Relaxed surfaces of GeCu11Se16Zn4 (R3m)

Miller indices refer to the conventional cell with roughly a = 7.8 Å, c = 38.1 Å. A slab's termination, or an adsorbate's site, needn't be the most stable one. Unless it was free, the lattice is the bulk crystal's, which may come from another functional.

A (0001) slab (11 Cu, 1 Ge, 16 Se and 4 Zn atoms), relaxed in r2SCAN with the first 16 atoms held:
32
Lattice="7.8123 0 0 -3.9061 6.7656 0 0 0 24.5261" pbc="T T F"
Se 1.924 1.111 10.41
Se 5.888 1.111 10.41
Se 0 4.51 10.426
Se 3.906 4.544 10.41
Cu 0 2.309 11.227
Ge 3.906 2.255 11.188
Cu -1.907 5.611 11.227
Cu 1.907 5.611 11.227
Se 0 2.246 13.58
Se 3.906 2.255 13.579
Se -1.961 5.643 13.58
Se 1.961 5.643 13.58
Cu 0 0 14.294
Cu -1.91 3.408 14.3
Cu 1.91 3.408 14.3
Cu 0 6.715 14.3
Se -1.939 3.391 7.035
Se 1.939 3.391 7.035
Se 0 6.749 7.035
Se 0 0 7.177
Zn 1.987 1.147 7.832
Zn 5.826 1.147 7.832
Zn 3.906 4.472 7.832
Zn 0 4.51 7.891
Cu 1.932 1.115 16.023
Cu 5.881 1.115 16.023
Cu 3.906 4.535 16.023
Cu 0 4.51 16.318
Se 3.906 0.037 16.743
Se 1.985 3.364 16.743
Se 5.827 3.364 16.743
Se 0 0 16.756

A (0001) slab (11 Cu, 1 Ge, 16 Se and 4 Zn atoms), relaxed in r2SCAN with the first 16 atoms held:
32
Lattice="7.8123 0 0 -3.9061 6.7656 0 0 0 24.5163" pbc="T T F"
Se 1.969 1.137 10.217
Se 5.843 1.137 10.217
Se 3.906 4.492 10.217
Se 0 4.51 10.299
Zn 0 2.222 11.061
Zn 3.906 2.255 11.145
Zn -1.982 5.655 11.061
Zn 1.982 5.655 11.061
Se 0 2.289 13.556
Se 3.906 2.255 13.573
Se -1.924 5.621 13.556
Se 1.924 5.621 13.556
Ge 0 0 14.335
Cu 3.906 0.054 14.374
Cu 1.999 3.356 14.374
Cu 5.813 3.356 14.374
Se 0 0 7.181
Se -1.947 3.386 7.17
Se 1.947 3.386 7.17
Se 0 6.759 7.17
Cu 1.956 1.129 7.817
Cu 5.856 1.129 7.817
Cu 3.906 4.507 7.817
Cu 0 4.51 7.866
Cu 0 4.51 16.084
Cu 2.014 1.163 16.56
Cu 5.798 1.163 16.56
Cu 3.906 4.44 16.56
Se 0 0 16.704
Se -1.904 3.411 16.864
Se 1.904 3.411 16.864
Se 0 6.709 16.864

A (01-12) slab (22 Cu, 2 Ge, 32 Se and 8 Zn atoms), relaxed in r2SCAN with the first 32 atoms held:
64
Lattice="7.8123 0 0 0 13.5031 0 0 0 24.5762" pbc="T T F"
Cu 1.91 1.08 10.263
Cu 5.903 1.08 10.263
Cu 0 4.423 10.279
Cu 3.906 4.365 10.256
Zn 1.982 7.808 10.264
Zn 5.83 7.808 10.264
Cu 0 11.32 10.273
Ge 3.906 11.265 10.311
Se 0 0.013 11.118
Se 3.906 0.016 11.109
Se 1.942 3.301 11.07
Se 5.871 3.301 11.07
Se 3.906 6.624 11.078
Se 0 6.708 11.088
Se 1.924 10.149 11.129
Se 5.888 10.149 11.129
Cu 1.952 3.235 13.447
Cu 5.861 3.235 13.447
Zn 0 6.662 13.5
Zn 3.906 6.752 13.496
Cu 1.999 10.163 13.537
Cu 5.813 10.163 13.537
Cu 0 13.439 13.474
Cu 3.906 13.428 13.523
Se 1.969 5.503 14.241
Se 5.843 5.503 14.241
Se 0 2.158 14.261
Se 3.906 2.165 14.277
Se 0 9.036 14.27
Se 3.906 9.04 14.307
Se 1.945 12.391 14.294
Se 5.867 12.391 14.294
Se 0 11.321 7.736
Se 2.01 1.254 7.785
Se 5.802 1.254 7.785
Se 0 4.277 7.799
Se 3.906 4.313 7.778
Se 1.93 7.652 7.757
Se 5.882 7.652 7.757
Zn 3.906 8.912 7.795
Zn 0 9.019 7.85
Se 3.906 11.308 7.906
Cu 1.905 12.526 8.105
Cu 5.907 12.526 8.105
Cu 1.946 5.336 8.407
Cu 5.867 5.336 8.407
Cu 0 2.083 8.68
Cu 3.906 2.198 8.834
Cu 0 2.193 16.639
Cu 3.906 2.218 16.666
Zn 1.934 5.477 16.707
Zn 5.878 5.477 16.707
Ge 0 8.943 16.707
Cu 3.906 8.946 16.682
Cu 1.952 12.264 16.653
Cu 5.86 12.264 16.653
Se 1.963 1.027 17.203
Se 5.849 1.027 17.203
Se 3.906 11.206 17.275
Se 1.938 7.849 17.542
Se 5.874 7.849 17.542
Se 0 11.182 17.524
Se 0 4.324 17.593
Se 3.906 4.386 17.584

A (01-15) slab (33 Cu, 3 Ge, 48 Se and 12 Zn atoms), relaxed in r2SCAN with the first 36 atoms held:
96
Lattice="7.8123 0 0 3.9061 17.0041 0 0 0 28.4989" pbc="T T F"
Se 3.906 5.346 11.301
Se 7.812 5.352 11.294
Cu 7.812 9.703 12.134
Cu 3.906 9.749 12.176
Cu 1.907 1.33 12.286
Cu 5.906 1.33 12.286
Se 3.906 0.01 12.542
Se 1.965 8.412 12.49
Se 5.848 8.412 12.49
Se 0 0.001 12.579
Zn 5.888 12.892 13.433
Zn 9.737 12.892 13.433
Cu 3.906 4.391 13.455
Cu 7.812 4.362 13.497
Se 7.812 11.489 13.743
Se 1.961 3.112 13.823
Se 5.851 3.112 13.823
Se 3.906 11.563 13.784
Cu 1.954 7.459 14.668
Cu 5.858 7.459 14.668
Cu 3.906 16.144 14.758
Ge 7.812 16.08 14.772
Se 3.906 6.155 15.018
Se 7.812 6.156 15.036
Se 5.83 14.738 15.112
Se 9.794 14.738 15.112
Cu 1.91 2.169 15.972
Cu 5.903 2.169 15.972
Zn 3.906 10.616 16.002
Zn 7.812 10.701 16.032
Se 5.875 9.264 16.254
Se 9.75 9.264 16.254
Se 3.906 0.865 16.358
Se 7.812 0.86 16.365
Cu 3.906 5.217 17.198
Cu 7.812 5.262 17.24
Se 3.906 4.336 7.132
Se 5.884 12.591 7.24
Se 9.741 12.591 7.24
Se 7.812 4.386 7.499
Cu 3.906 13.648 7.809
Cu 7.812 13.75 7.801
Cu 2.066 5.423 7.941
Cu 5.746 5.423 7.941
Se 3.906 15.967 8.533
Se 1.98 7.64 8.553
Se 5.832 7.64 8.553
Se 7.812 16.03 8.597
Zn 1.913 0.259 8.971
Zn 5.899 0.259 8.971
Cu 7.812 8.655 9.079
Cu 3.906 3.889 9.427
Cu 5.836 11.975 9.49
Cu 9.788 11.975 9.49
Ge 7.812 3.59 9.702
Cu 3.906 8.369 9.713
Se 3.906 10.691 10.015
Se 7.812 10.737 10.021
Se 2.049 2.341 10.095
Se 5.764 2.341 10.095
Cu 2.017 6.709 10.771
Cu 5.795 6.709 10.771
Zn 7.812 15.098 10.931
Zn 3.906 15.19 10.958
Se 5.841 13.753 11.172
Se 9.784 13.753 11.172
Cu 5.914 13.839 17.352
Cu 9.71 13.839 17.352
Se 1.944 3.92 17.539
Se 5.868 3.92 17.539
Se 3.906 12.518 17.61
Se 7.812 12.486 17.67
Cu 3.906 16.942 18.535
Zn 1.97 8.453 18.554
Zn 5.842 8.453 18.554
Cu 7.812 16.923 18.573
Se 3.906 7.004 18.79
Se 7.812 7.055 18.844
Se 5.869 15.668 18.875
Se 9.756 15.668 18.875
Cu 1.935 3.06 19.793
Cu 5.877 3.06 19.793
Ge 3.906 11.474 19.83
Se 3.906 1.804 19.917
Se 7.812 1.771 19.946
Cu 7.812 11.691 19.939
Se 5.881 10.214 20.23
Se 9.744 10.214 20.23
Cu 5.793 14.206 20.633
Cu 9.831 14.206 20.633
Zn 3.906 5.528 20.662
Zn 7.812 5.527 20.674
Se 7.812 13.506 21.403
Se 3.906 13.17 21.498
Se 1.957 4.594 21.618
Se 5.856 4.594 21.618

A (11-20) slab (33 Cu, 3 Ge, 48 Se and 12 Zn atoms), relaxed in r2SCAN:
96
Lattice="13.5031 0 0 -4.5198 12.7541 0 0 0 25.9167" pbc="T T F"
Se 7.867 3.869 6.819
Se -1.086 10.576 7.003
Se 5.506 0.838 7.135
Se 10.26 7.137 7.088
Zn 8.157 6.058 7.547
Cu 5.941 2.988 7.746
Cu -2.844 9.361 7.754
Cu -0.385 12.268 8.483
Se 8.975 0.699 8.825
Se 2.233 0.901 8.838
Se 8.903 10.505 8.781
Zn 8.931 3.117 8.895
Se 4.26 4.057 8.922
Se 6.559 7.178 8.921
Cu 6.67 0.075 9.028
Se 11.297 3.982 8.962
Cu -0.276 9.634 8.986
Ge -2.243 6.346 9.098
Se -0.046 7.232 9.062
Se 1.943 10.48 9.253
Zn 6.949 9.444 9.498
Cu -4.12 12.578 9.662
Cu 4.644 6.161 9.775
Cu 2.635 2.841 10.046
Cu 9.994 9.729 10.796
Cu 3.189 0.06 10.894
Zn 9.881 0.07 10.911
Cu 5.399 3.228 10.87
Se 7.731 3.929 10.916
Zn 7.774 6.331 10.947
Se 5.483 0.841 11.049
Se 12.311 0.876 10.986
Cu 12.261 3.312 11.018
Cu 0.921 6.4 11.041
Se 10.072 7.279 11.013
Cu 3.107 9.572 11.029
Se -1.242 10.421 11.043
Se 5.389 10.366 10.994
Se 0.991 4.056 11.111
Se 3.144 7.202 11.131
Cu 6.546 0.021 12.958
Ge 13.4 0.047 12.958
Se 2.19 0.796 12.958
Se 8.826 0.802 12.958
Cu 2.197 3.24 12.958
Zn 8.848 3.238 12.958
Se 4.46 3.92 12.958
Se 11.158 4.056 12.958
Cu 4.401 6.322 12.958
Cu 11.194 6.402 12.958
Se 6.673 7.175 12.958
Se -0.138 7.292 12.958
Cu -0.19 9.639 12.958
Zn 6.582 9.603 12.958
Se 2.042 10.421 12.958
Se 8.975 10.372 12.958
Se 0.991 4.056 14.806
Se 3.144 7.202 14.785
Se 5.483 0.841 14.868
Se 12.311 0.876 14.93
Cu 12.261 3.312 14.899
Cu 0.921 6.4 14.876
Se 10.072 7.279 14.903
Cu 3.107 9.572 14.888
Se -1.242 10.421 14.873
Se 5.389 10.366 14.923
Cu 3.189 0.06 15.022
Zn 9.881 0.07 15.006
Cu 5.399 3.228 15.046
Se 7.731 3.929 15
Zn 7.774 6.331 14.97
Cu 9.994 9.729 15.121
Cu 2.635 2.841 15.871
Cu 4.644 6.161 16.142
Cu -4.12 12.578 16.255
Zn 6.949 9.444 16.419
Se 1.943 10.48 16.664
Ge -2.243 6.346 16.818
Cu 6.67 0.075 16.889
Se -0.046 7.232 16.855
Cu -0.276 9.634 16.93
Zn 8.931 3.117 17.021
Se 11.297 3.982 16.955
Se 4.26 4.057 16.995
Se 6.559 7.178 16.996
Se 8.975 0.699 17.091
Se 2.233 0.901 17.079
Se 8.903 10.505 17.136
Cu -0.385 12.268 17.434
Cu 5.941 2.988 18.17
Cu -2.844 9.361 18.163
Zn 8.157 6.058 18.369
Se 5.506 0.838 18.782
Se 10.26 7.137 18.829
Se -1.086 10.576 18.914
Se 7.867 3.869 19.098
